Relaxed structures from a DFT study of an α-In2Se3-type monolayer of In2S3; at -1% biaxial strain

They can include metastable forms, forms that only their symmetry keeps from distorting, and reference structures, such as a clean host or a free molecule. Many lattices were held, and may come from another functional.

A free-standing sheet (2 In and 3 S atoms), relaxed in r2SCAN+rVV10:
5
Lattice="3.3177 -1.9155 0 3.3177 1.9155 0 0 0 21" pbc="T T F"
S 5.308 0 7.515
In 0.885 0 8.721
S 3.096 0 10.5
In 5.308 0 12.279
S 0.885 0 13.485

A free-standing sheet (2 In and 3 S atoms), relaxed in r2SCAN+rVV10:
5
Lattice="3.3177 -1.9155 0 3.3177 1.9155 0 0 0 21" pbc="T T F"
S 0.001 0 7.3
In 2.213 0 8.469
S 2.212 0 10.851
In 4.423 0 12.491
S 6.634 0 13.712

A free-standing sheet (2 In and 3 S atoms), relaxed in r2SCAN+rVV10:
5
Lattice="3.3177 -1.9155 0 3.3177 1.9155 0 0 0 21" pbc="T T F"
S 5.402 0 7.478
In 0.964 0 8.679
S 2.782 0 10.508
In 5.397 0 12.312
S 0.938 0 13.523

A free-standing sheet (2 In and 3 S atoms), relaxed in r2SCAN+rVV10:
5
Lattice="3.3177 -1.9155 0 3.3177 1.9155 0 0 0 21" pbc="T T F"
S 2.654 0 7.295
In 4.866 0 8.463
S 4.866 0 10.845
In 2.654 0 12.485
S 0.442 0 13.705

A free-standing sheet (2 In and 3 S atoms), relaxed in r2SCAN+rVV10:
5
Lattice="3.3177 -1.9155 0 3.3177 1.9155 0 0 0 21" pbc="T T F"
S 5.376 -0.03 7.478
In 0.947 -0.059 8.685
S 2.824 0.157 10.5
In 5.391 -0.025 12.315
S 0.944 -0.044 13.522

A free-standing sheet (2 In and 3 S atoms), relaxed in r2SCAN+rVV10 while held at one point of the path of reversal:
5
Lattice="3.3177 -1.9155 0 3.3177 1.9155 0 0 0 21" pbc="T T F"
S 5.369 -0.048 7.482
In 0.952 -0.083 8.691
S 2.878 0.225 10.503
In 5.358 -0.038 12.322
S 0.926 -0.056 13.525

A free-standing sheet (2 In and 3 S atoms), relaxed in r2SCAN+rVV10 while held at one point of the path of reversal:
5
Lattice="3.3177 -1.9155 0 3.3177 1.9155 0 0 0 21" pbc="T T F"
S 5.289 -0.081 7.484
In 0.854 -0.062 8.687
S 3.335 0.195 10.505
In 5.215 -0.043 12.32
S 0.788 -0.009 13.527

A free-standing sheet (2 In and 3 S atoms), relaxed in r2SCAN+rVV10:
5
Lattice="3.3177 -1.9155 0 3.3177 1.9155 0 0 0 21" pbc="T T F"
S 4.866 0.766 7.294
In 3.76 -1.149 8.515
S 2.654 0.766 10.155
In 2.654 0.766 12.537
S 4.866 0.766 13.706

A free-standing sheet (2 In and 3 S atoms), relaxed in r2SCAN:
5
Lattice="3.3341 -1.9249 0 3.3341 1.9249 0 0 0 21" pbc="T T F"
S 5.334 0 7.52
In 0.889 0 8.717
S 3.112 0 10.5
In 5.334 0 12.283
S 0.889 0 13.48

A free-standing sheet (2 In and 3 S atoms), relaxed in r2SCAN:
5
Lattice="3.3341 -1.9249 0 3.3341 1.9249 0 0 0 21" pbc="T T F"
S 0 0 7.307
In 2.223 0 8.466
S 2.223 0 10.851
In 4.445 0 12.493
S 0 0 13.705

A free-standing sheet (2 In and 3 S atoms), relaxed in r2SCAN:
5
Lattice="3.3341 -1.9249 0 3.3341 1.9249 0 0 0 21" pbc="T T F"
S 5.456 0 7.473
In 0.994 0 8.663
S 2.76 0 10.515
In 5.417 0 12.323
S 0.932 0 13.526

A free-standing sheet (2 In and 3 S atoms), relaxed in r2SCAN:
5
Lattice="3.3341 -1.9249 0 3.3341 1.9249 0 0 0 21" pbc="T T F"
S 2.667 0 7.302
In 4.89 0 8.46
S 4.89 0 10.846
In 2.667 0 12.487
S 0.445 0 13.698

A free-standing sheet (2 In and 3 S atoms), relaxed in r2SCAN:
5
Lattice="3.3341 -1.9249 0 3.3341 1.9249 0 0 0 21" pbc="T T F"
S 5.415 -0.023 7.476
In 0.963 -0.057 8.673
S 2.811 0.174 10.5
In 5.421 -0.035 12.327
S 0.949 -0.058 13.524

A free-standing sheet (2 In and 3 S atoms), relaxed in r2SCAN while held at one point of the path of reversal:
5
Lattice="3.3341 -1.9249 0 3.3341 1.9249 0 0 0 21" pbc="T T F"
S 5.416 -0.023 7.48
In 0.962 -0.058 8.677
S 2.811 0.175 10.505
In 5.42 -0.036 12.332
S 0.95 -0.058 13.529

A free-standing sheet (2 In and 3 S atoms), relaxed in PBEsol:
5
Lattice="3.3101 -1.9111 0 3.3101 1.9111 0 0 0 21" pbc="T T F"
S 5.296 0 7.524
In 0.883 0 8.736
S 3.089 0 10.5
In 5.296 0 12.264
S 0.883 0 13.476

A free-standing sheet (2 In and 3 S atoms), relaxed in PBEsol:
5
Lattice="3.3101 -1.9111 0 3.3101 1.9111 0 0 0 21" pbc="T T F"
S 0.001 0 7.304
In 2.208 0 8.481
S 2.206 0 10.866
In 4.412 0 12.481
S 6.619 0 13.708

A free-standing sheet (2 In and 3 S atoms), relaxed in PBEsol:
5
Lattice="3.3101 -1.9111 0 3.3101 1.9111 0 0 0 21" pbc="T T F"
S 5.381 0 7.488
In 0.951 0 8.695
S 2.777 0 10.506
In 5.393 0 12.297
S 0.945 0 13.514

A free-standing sheet (2 In and 3 S atoms), relaxed in PBEsol:
5
Lattice="3.3101 -1.9111 0 3.3101 1.9111 0 0 0 21" pbc="T T F"
S 2.648 0 7.298
In 4.855 0 8.475
S 4.855 0 10.86
In 2.648 0 12.475
S 0.441 0 13.701

A free-standing sheet (2 In and 3 S atoms), relaxed in PBEsol:
5
Lattice="3.3101 -1.9111 0 3.3101 1.9111 0 0 0 21" pbc="T T F"
S 5.361 -0.036 7.488
In 0.941 -0.065 8.7
S 2.817 0.157 10.5
In 5.382 -0.018 12.3
S 0.946 -0.039 13.512

A free-standing sheet (2 In and 3 S atoms), relaxed in PBEsol while held at one point of the path of reversal:
5
Lattice="3.3101 -1.9111 0 3.3101 1.9111 0 0 0 21" pbc="T T F"
S 5.354 -0.053 7.491
In 0.946 -0.088 8.706
S 2.873 0.225 10.504
In 5.347 -0.032 12.307
S 0.927 -0.052 13.515

A free-standing sheet (2 In and 3 S atoms), relaxed in PBEsol while held at one point of the path of reversal:
5
Lattice="3.3101 -1.9111 0 3.3101 1.9111 0 0 0 21" pbc="T T F"
S 5.281 -0.075 7.494
In 0.856 -0.054 8.703
S 3.325 0.192 10.503
In 5.202 -0.049 12.305
S 0.783 -0.015 13.518

A free-standing sheet (2 In and 3 S atoms), relaxed in PBEsol:
5
Lattice="3.3101 -1.9111 0 3.3101 1.9111 0 0 0 21" pbc="T T F"
S 4.855 0.764 7.298
In 3.751 -1.147 8.525
S 2.648 0.764 10.14
In 2.648 0.764 12.525
S 4.855 0.764 13.702

A free-standing sheet (2 In and 3 S atoms), relaxed in LDA:
5
Lattice="3.2796 -1.8935 0 3.2796 1.8935 0 0 0 21" pbc="T T F"
S 5.247 0 7.541
In 0.875 0 8.751
S 3.061 0 10.5
In 5.247 0 12.249
S 0.875 0 13.459

A free-standing sheet (2 In and 3 S atoms), relaxed in LDA:
5
Lattice="3.2796 -1.8935 0 3.2796 1.8935 0 0 0 21" pbc="T T F"
S 0.002 0 7.32
In 2.189 0 8.493
S 2.186 -0.001 10.864
In 4.371 0 12.467
S 6.557 0 13.692

A free-standing sheet (2 In and 3 S atoms), relaxed in LDA:
5
Lattice="3.2796 -1.8935 0 3.2796 1.8935 0 0 0 21" pbc="T T F"
S 5.319 0 7.511
In 0.932 0 8.716
S 2.772 0 10.503
In 5.343 0 12.279
S 0.939 0 13.492

A free-standing sheet (2 In and 3 S atoms), relaxed in LDA:
5
Lattice="3.2796 -1.8935 0 3.2796 1.8935 0 0 0 21" pbc="T T F"
S 2.624 0 7.315
In 4.81 0 8.487
S 4.81 0 10.858
In 2.624 0 12.461
S 0.437 0 13.685

A free-standing sheet (2 In and 3 S atoms), relaxed in LDA:
5
Lattice="3.2796 -1.8935 0 3.2796 1.8935 0 0 0 21" pbc="T T F"
S 5.306 -0.037 7.509
In 0.927 -0.064 8.719
S 2.808 0.146 10.5
In 5.329 -0.014 12.281
S 0.936 -0.032 13.491

A free-standing sheet (2 In and 3 S atoms), relaxed in LDA while held at one point of the path of reversal:
5
Lattice="3.2796 -1.8935 0 3.2796 1.8935 0 0 0 21" pbc="T T F"
S 5.297 -0.055 7.514
In 0.931 -0.084 8.726
S 2.87 0.213 10.505
In 5.291 -0.029 12.286
S 0.915 -0.045 13.492

A free-standing sheet (2 In and 3 S atoms), relaxed in LDA while held at one point of the path of reversal:
5
Lattice="3.2796 -1.8935 0 3.2796 1.8935 0 0 0 21" pbc="T T F"
S 5.235 -0.066 7.516
In 0.852 -0.047 8.723
S 3.278 0.177 10.502
In 5.159 -0.047 12.286
S 0.781 -0.017 13.495

A free-standing sheet (2 In and 3 S atoms), relaxed in LDA:
5
Lattice="3.2796 -1.8935 0 3.2796 1.8935 0 0 0 21" pbc="T T F"
S 4.81 0.757 7.314
In 3.717 -1.136 8.539
S 2.624 0.757 10.142
In 2.624 0.757 12.513
S 4.81 0.757 13.686
